Relaxed structures: Fm-3m LaS(100) on P-3m1 Sc2C(0001)

5 cells of LaS(100) on 9 of Sc2C(0001), with [001] along [1-100]; the film is strained by +1.9% and −1.9% in the plane and +0.2% along its normal. The learned potential PET-MAD placed the film on the substrate, for up to three pairs of terminations. DFT then relaxed up to 6 Å on each side of the interface, with the rest of the substrate held and the rest of the film rigid, and the same atoms of each slab alone.

The interface (27 C, 20 La, 20 S and 54 Sc atoms), relaxed in r2SCAN+rVV10:
121
Lattice="0 5.7543 0 -14.95 -2.8771 0 0 0 38.4" pbc="T T F"
Sc -13.274 -1.926 6.694
Sc -14.935 0.951 6.694
Sc -11.613 0.951 6.694
Sc -8.291 0.951 6.694
Sc -4.968 0.951 6.694
Sc -1.646 0.951 6.694
Sc -9.952 3.829 6.694
Sc -6.63 3.829 6.694
Sc -3.307 3.829 6.694
C -13.275 -0.007 7.857
C -9.953 -0.007 7.857
C -6.631 -0.007 7.857
C -3.309 -0.007 7.857
C -14.937 2.87 7.857
C -11.614 2.87 7.857
C -8.292 2.87 7.857
C -4.97 2.87 7.857
C -1.648 2.87 7.857
Sc -14.934 -0.965 9.127
Sc -11.612 -0.965 9.127
Sc -8.29 -0.966 9.127
Sc -13.273 1.912 9.127
Sc -9.951 1.912 9.127
Sc -6.629 1.912 9.127
Sc -3.306 1.912 9.127
Sc -4.968 4.789 9.127
Sc -1.645 4.789 9.127
Sc -13.289 -1.918 12.148
Sc -9.967 -1.918 12.148
Sc -11.628 0.959 12.148
Sc -8.306 0.959 12.148
Sc -4.983 0.959 12.148
Sc -1.661 0.959 12.148
Sc -6.644 3.836 12.148
Sc -3.322 3.836 12.148
Sc 0 3.836 12.148
C -13.289 0 13.383
C -9.967 0 13.383
C -6.644 0 13.383
C -3.322 0 13.383
C 0 0 13.383
C -11.628 2.877 13.383
C -8.306 2.877 13.383
C -4.983 2.877 13.383
C -1.661 2.877 13.383
Sc -11.628 -0.959 14.617
Sc -8.306 -0.959 14.617
Sc -4.983 -0.959 14.617
Sc -13.289 1.918 14.617
Sc -9.967 1.918 14.617
Sc -6.644 1.918 14.617
Sc -3.322 1.918 14.617
Sc 0 1.918 14.617
Sc -1.661 4.795 14.617
Sc -3.337 3.843 17.73
Sc -13.323 -1.886 17.785
Sc -9.97 -1.908 17.754
Sc -11.653 0.97 17.758
Sc -8.299 0.985 17.777
Sc -5.012 0.977 17.756
Sc -1.661 0.976 17.759
Sc -6.665 3.891 17.778
Sc -0.004 3.892 17.785
C -9.963 0.018 18.972
C -3.339 0.012 18.953
C -11.658 2.898 18.974
C -8.326 2.899 19.033
C -4.996 2.907 18.962
C -1.676 2.908 18.964
C -13.293 0.024 19.053
C -6.646 0.031 19.124
C -0.03 0.032 19.13
Sc -3.337 1.869 20.13
Sc -11.591 -0.996 20.181
Sc -8.339 -0.911 20.213
Sc -10.02 1.877 20.168
Sc -13.281 1.982 20.212
Sc -0.037 2.049 20.165
Sc -6.638 2.05 20.154
Sc -4.934 4.787 20.222
Sc -1.747 4.781 20.221
S -3.383 0.348 22.538
S -6.41 3.503 22.462
S -0.356 3.489 22.477
S -9.356 0.47 22.563
S -12.367 3.373 22.566
La -12.353 0.5 23.129
La -6.381 0.589 23.094
La -0.384 0.58 23.099
La -3.384 3.24 23.087
La -9.37 3.354 23.126
La -12.372 -2.319 25.735
La -9.345 0.559 25.733
La -3.38 0.559 25.716
La -6.388 3.435 25.758
La -0.381 3.436 25.757
S -12.333 0.567 25.91
S -6.358 0.554 25.884
S -0.405 0.556 25.888
S -9.382 3.448 25.91
S -3.383 3.462 25.886
S -12.355 -2.307 28.738
La -12.351 0.57 28.748
S -9.365 0.57 28.738
La -6.371 0.57 28.748
S -3.385 0.57 28.738
La -0.391 0.57 28.748
La -9.361 3.447 28.748
S -6.375 3.447 28.738
La -3.381 3.447 28.748
S -0.395 3.447 28.738
La -12.356 -2.306 31.543
La -9.366 0.571 31.543
La -3.386 0.571 31.543
La -6.376 3.448 31.543
La -0.396 3.448 31.543
S -12.356 0.571 31.796
S -6.376 0.571 31.796
S -0.396 0.571 31.796
S -9.366 3.448 31.796
S -3.386 3.448 31.796

The strained slab of Fm-3m LaS(100) alone (20 La and 20 S atoms), relaxed in r2SCAN+rVV10:
40
Lattice="0 5.7543 0 -14.95 -2.8771 0 0 0 22.4" pbc="T T F"
S -12.349 -2.329 6.687
S -9.359 0.548 6.687
S -3.38 0.548 6.687
S -6.37 3.425 6.687
S -0.39 3.425 6.687
La -12.349 0.547 6.947
La -6.37 0.548 6.947
La -0.39 0.548 6.946
La -9.36 3.425 6.947
La -3.38 3.425 6.946
La -12.35 -2.33 9.714
La -9.359 0.547 9.714
La -3.38 0.547 9.714
La -6.369 3.424 9.714
La -0.39 3.424 9.714
S -12.349 0.547 9.759
S -6.369 0.547 9.759
S -0.389 0.547 9.759
S -9.359 3.424 9.759
S -3.379 3.424 9.759
S -12.351 -2.331 12.653
La -12.347 0.546 12.663
S -9.361 0.546 12.653
La -6.367 0.546 12.663
S -3.381 0.546 12.653
La -0.387 0.546 12.663
La -9.357 3.423 12.663
S -6.371 3.424 12.653
La -3.377 3.423 12.663
S -0.391 3.424 12.653
La -12.352 -2.33 15.458
La -9.362 0.547 15.458
La -3.382 0.547 15.458
La -6.372 3.424 15.458
La -0.392 3.424 15.458
S -12.351 0.547 15.71
S -6.371 0.547 15.71
S -0.391 0.547 15.71
S -9.361 3.424 15.71
S -3.381 3.424 15.71
